Relaxed crystal structures

La(OH)3 (P63/m), relaxed in HSE06:
{"group": "P6_3/m", "cell": {"a": 6.577, "c": 3.834}, "sites": [["La", "2c", "1/3", "2/3", 0.25], ["O", "6h", 0.3938, 0.0822, 0.25], ["H", "6h", 0.2787, 0.1309, 0.25]]}

La(OH)3 (C2/m), relaxed in HSE06:
{"group": "C2/m", "cell": {"a": 5.779, "b": 6.06, "c": 8.622, "beta": 106.58}, "sites": [["La", "4i", 0.3125, 0, 0.1464], ["O", "4g", 0, 0.2501, 0], ["O", "8j", 0.1361, 0.242, 0.3587], ["H", "8j", -0.0085, 0.1692, 0.3648], ["H", "4f", 0.25, 0.25, 0.5]]}

La4(BH4)2(BO3)3(OH) (C2), relaxed in HSE06:
{"group": "C2", "cell": {"a": 8.864, "b": 5.128, "c": 15.155, "beta": 113.15}, "sites": [["La", "4c", 0.4069, -0.0024, 0.1104], ["La", "4c", 0.8852, 0, 0.3295], ["B", "2a", 0, -0.0006, 0], ["B", "4c", 0.1439, 0.0014, 0.2153], ["B", "4c", 0.6075, 0.0213, 0.4125], ["O", "2a", 0, 0.2677, 0], ["O", "4c", 0.1336, 0.8657, -0.0014], ["O", "4c", 1.0039, 0.1115, 0.2173], ["O", "4c", 0.2673, 0.1596, 0.2129], ["O", "4c", 0.1593, 0.735, 0.2133], ["O", "2b", 0, 0.0621, 0.5], ["H", "2b", 0, 0.251, 0.5], ["H", "4c", 0.6602, 0.0327, 0.498], ["H", "4c", 0.4565, 0.0063, 0.3783], ["H", "4c", 0.6465, 0.2173, 0.38], ["H", "4c", 0.6599, 0.8284, 0.386]]}

La3(B3O6)(BH4)2(BO3)(OH) (Pm), relaxed in HSE06:
{"group": "Pm", "cell": {"a": 9.047, "b": 5.171, "c": 9.171, "beta": 120.6}, "sites": [["La", "1a", 0.463, 0, 0.42], ["La", "1a", 0.5721, 0, -0.0181], ["La", "1a", 0.9946, 0, 0.5156], ["B", "1a", 0.198, 0, 0.0328], ["B", "1a", 0.9651, 0, 0.1012], ["B", "1a", 0.8938, 0, 0.8011], ["B", "1a", 0.3439, 0, 0.6409], ["B", "1b", 0.5561, 0.5, 0.4038], ["B", "1b", 0.6391, 0.5, 0.099], ["O", "1a", 0.3681, 0, 0.0994], ["O", "1a", 0.8991, 0, 0.202], ["O", "1a", 0.7898, 0, 0.6337], ["O", "1a", 0.1389, 0, 0.1489], ["O", "1a", 0.8477, 0, 0.9255], ["O", "1a", 0.0715, 0, 0.8628], ["O", "1a", 0.2369, 0, 0.4713], ["O", "1a", 0.5166, 0, 0.7052], ["O", "1a", 0.2818, 0, 0.7475], ["O", "1b", 1.019, 0.5, 0.5538], ["H", "1b", 0.1052, 0.5, 0.6724], ["H", "2c", 0.6337, 0.3192, 0.3931], ["H", "1b", 0.5627, 0.5, 0.5406], ["H", "1b", 0.4063, 0.5, 0.2877], ["H", "2c", 0.6916, 0.3195, 0.1948], ["H", "1b", 0.482, 0.5, 0.0143], ["H", "1b", 0.6997, 0.5, 1.0059]]}

NaLaO(OH)2 (Fmmm), relaxed in HSE06:
{"group": "Fmmm", "cell": {"a": 6.305, "b": 6.401, "c": 18.523}, "sites": [["Na", "8e", 0.25, 0.25, 0], ["La", "8i", 0, 0, 0.1931], ["O", "8f", 0.25, 0.25, 0.25], ["O", "16n", 0.2292, 0, 0.0881], ["H", "16n", 0.1344, 0, 0.3894]]}

LiLaO(OH)2 (Fmmm), relaxed in HSE06:
{"group": "Fmmm", "cell": {"a": 6.292, "b": 6.056, "c": 17.754}, "sites": [["Li", "8e", 0.25, 0.25, 0], ["La", "8i", 0, 0, 0.1874], ["O", "8f", 0.25, 0.25, 0.25], ["O", "16n", 0.2323, 0, 0.0779], ["H", "16n", 0.1319, 0, 0.398]]}

NaLaO(OH)2 (P-1), relaxed in HSE06:
{"group": "P-1", "cell": {"a": 3.845, "b": 4.704, "c": 9.428, "alpha": 99.46, "beta": 81.02, "gamma": 89.66}, "sites": [["Na", "1d", 0.5, 0, 0], ["Na", "1c", 0, 0.5, 0], ["La", "2i", 0.3011, 0.2087, 0.3755], ["O", "2i", 0.2586, 0.735, 0.4749], ["O", "2i", 0.3914, 0.4166, 0.1523], ["O", "2i", 0.8598, 0.9282, 0.1986], ["H", "2i", 0.4884, 0.6014, 0.181], ["H", "2i", 0.9303, 0.7622, 0.2364]]}

LiLaO(OH)2 (P21), relaxed in HSE06:
{"group": "P2_1", "cell": {"a": 4.447, "b": 3.838, "c": 9.428, "beta": 87.2}, "sites": [["La", "2a", 0.7598, 0.25, 0.3741], ["Li", "2a", 0.9041, 0.7357, 0.0798], ["O", "2a", 0.2468, 0.2492, 0.4751], ["O", "2a", 0.0785, 0.2466, 0.1255], ["O", "2a", 0.5826, 0.7368, 0.2143], ["H", "2a", 0.2745, 0.3365, 0.1456], ["H", "2a", 0.3995, 0.8497, 0.1895]]}

LiLaO(OH)2 (P21/m), relaxed in HSE06:
{"group": "P2_1/m", "cell": {"a": 8.726, "b": 3.848, "c": 12.634, "beta": 92.95}, "sites": [["Li", "2e", 0.0447, 0.25, 0.4395], ["Li", "2e", 0.9, 0.25, 0.6882], ["La", "2e", 0.1353, 0.25, 0.0969], ["La", "2e", 0.6307, 0.25, 0.0944], ["O", "2e", 0.0108, 0.25, 0.2842], ["O", "2e", 0.3792, 0.25, 0.0172], ["O", "2e", 0.3819, 0.25, 0.7785], ["O", "2e", 0.756, 0.25, 0.7934], ["O", "2e", 0.877, 0.25, 0.0244], ["O", "2e", 0.8803, 0.25, 0.5361], ["H", "2e", 0.3735, 0.25, 0.7027], ["H", "2e", 0.646, 0.25, 0.7822], ["H", "2e", 0.7763, 0.25, 0.5084], ["H", "2e", 0.9009, 0.25, 0.2768]]}

Li3LaO3 (P63/mmc), relaxed in HSE06:
{"group": "P6_3/mmc", "cell": {"a": 3.564, "c": 17.179}, "sites": [["La", "2a", 0, 0, 0], ["Li", "4f", "1/3", "2/3", 0.1494], ["Li", "2d", "1/3", "2/3", 0.75], ["O", "4f", "1/3", "2/3", 0.5729], ["O", "2c", "1/3", "2/3", 0.25]]}

Li2LaO2(OH) (P21/m), relaxed in r2SCAN:
{"group": "P2_1/m", "cell": {"a": 6.404, "b": 3.616, "c": 7.672, "beta": 109}, "sites": [["La", "2e", 0.7684, 0.25, 0.5578], ["O", "2e", -0.0538, 0.25, 0.3208], ["O", "2e", 0.5714, 0.75, 0.3736], ["O", "2e", 0.7997, 0.75, -0.0225], ["Li", "2e", 0.7398, 0.75, 0.2142], ["Li", "2e", 0.911, 0.25, 0.0671], ["H", "2e", 0.6633, 0.75, 0.8756]]}

Li3LaO3 (P21/m), relaxed in r2SCAN:
{"group": "P2_1/m", "cell": {"a": 6.562, "b": 3.423, "c": 7.693, "beta": 105.99}, "sites": [["La", "2e", 0.762, 0.25, 0.5535], ["O", "2e", 0.9655, 0.25, 0.3321], ["O", "2e", 0.5722, 0.75, 0.3576], ["O", "2e", 0.7779, 0.75, 0.9771], ["Li", "2e", 0.7833, 0.75, 0.2216], ["Li", "2e", 0.9558, 0.25, 0.0825], ["Li", "2e", 0.3878, 0.75, 0.1063]]}

Li2LaO2(OH) (P21/m), relaxed in HSE06:
{"group": "P2_1/m", "cell": {"a": 6.36, "b": 3.631, "c": 7.91, "beta": 106.23}, "sites": [["La", "2e", 0.7639, 0.25, 0.5509], ["O", "2e", 0.9624, 0.25, 0.3272], ["O", "2e", 0.5774, 0.75, 0.3791], ["O", "2e", 0.8063, 0.75, 0.9984], ["Li", "2e", 0.7526, 0.75, 0.2254], ["Li", "2e", 0.9236, 0.25, 0.0788], ["H", "2e", 0.6735, 0.75, 0.9038]]}
